Relaxed point defects in Zr2TiN2 (C2/m)

Each is one defect in a periodic cell, named by the atoms that it adds and removes. Nearby atoms may have rearranged, and its site needn't be the most stable one. Unless it was free, the lattice is the bulk crystal's, which may come from another functional.

One interstitial N atom (N33Ti16Zr32), relaxed in r2SCAN with the lattice free:
81
Lattice="-10.1429 0 -0.0345 2.5009 -9.3314 -5.6986 -2.5009 -9.3314 5.6986" pbc="T T T"
Zr -1.047 -9.339 -5.188
N -6.084 -9.339 -5.148
N -8.227 -11.686 -4.251
N -3.124 -9.339 -4.275
N -8.227 -6.991 -4.251
Zr -3.039 -11.686 -4.239
Zr -8.112 -9.339 -4.192
Zr -3.039 -6.991 -4.239
Ti -5.02 -9.339 -3.485
Ti 0.004 -11.681 -3.438
Ti 0.004 -6.997 -3.438
Ti -2.587 -14.015 -2.282
Ti -7.669 -11.692 -2.293
Ti -2.55 -9.339 -2.329
Ti -7.669 -6.986 -2.293
Ti -2.587 -4.662 -2.282
Zr -4.61 -11.681 -1.551
N -4.504 -9.339 -1.562
Zr -4.61 -6.996 -1.551
N -4.483 -14.011 -1.492
Zr 0.479 -14.026 -1.488
N 0.574 -11.684 -1.472
Zr 0.48 -9.339 -1.487
N 0.574 -6.993 -1.472
N -4.483 -4.666 -1.492
Zr 0.479 -4.651 -1.488
Zr -6.599 -9.339 -0.652
Zr -6.575 -14.007 -0.603
Zr -1.5 -11.683 -0.593
Zr -1.5 -6.994 -0.593
Zr -6.575 -4.67 -0.603
N -6.578 -16.332 -0.541
Zr -1.489 -16.32 -0.544
N -1.532 -13.995 -0.515
N -6.612 -11.672 -0.55
N -1.544 -9.339 -0.546
N -6.612 -7.006 -0.55
N -1.532 -4.683 -0.515
Zr -1.489 -2.358 -0.544
N -6.578 -2.345 -0.541
Zr -3.622 -9.339 0.435
N -3.536 -16.332 0.49
N -8.628 -13.996 0.484
Zr -8.655 -11.663 0.537
N -3.564 -11.652 0.468
N -8.629 -9.339 0.493
Zr -8.655 -7.014 0.537
N -3.564 -7.025 0.468
N -8.628 -4.681 0.484
N -3.536 -2.345 0.49
Zr -8.632 -16.322 0.574
Zr -3.579 -13.975 0.558
Zr -3.579 -4.702 0.558
Zr -8.632 -2.355 0.574
N -5.658 -13.997 1.448
Zr -5.582 -11.683 1.435
N -10.757 -11.628 1.447
N -5.657 -9.339 1.405
N -10.757 -7.049 1.447
Zr -5.582 -6.994 1.435
N -5.658 -4.68 1.448
Zr -10.634 -13.968 1.464
Zr -10.682 -9.339 1.456
Zr -10.634 -4.709 1.464
Ti -7.568 -13.989 2.238
Ti -7.52 -9.339 2.241
Ti -7.568 -4.688 2.238
Ti -2.55 -11.493 2.285
Ti -2.55 -7.184 2.285
N -2.729 -9.339 2.36
Ti -4.872 -9.339 3.32
Ti -10.147 -11.678 3.416
Ti -10.147 -6.999 3.417
Zr -7.069 -11.656 4.185
N -1.905 -11.662 4.245
N -6.93 -9.339 4.176
Zr -7.069 -7.021 4.185
N -1.905 -7.015 4.245
Zr -1.949 -9.339 4.328
Zr -9.053 -9.339 5.086
N -3.985 -9.339 5.202
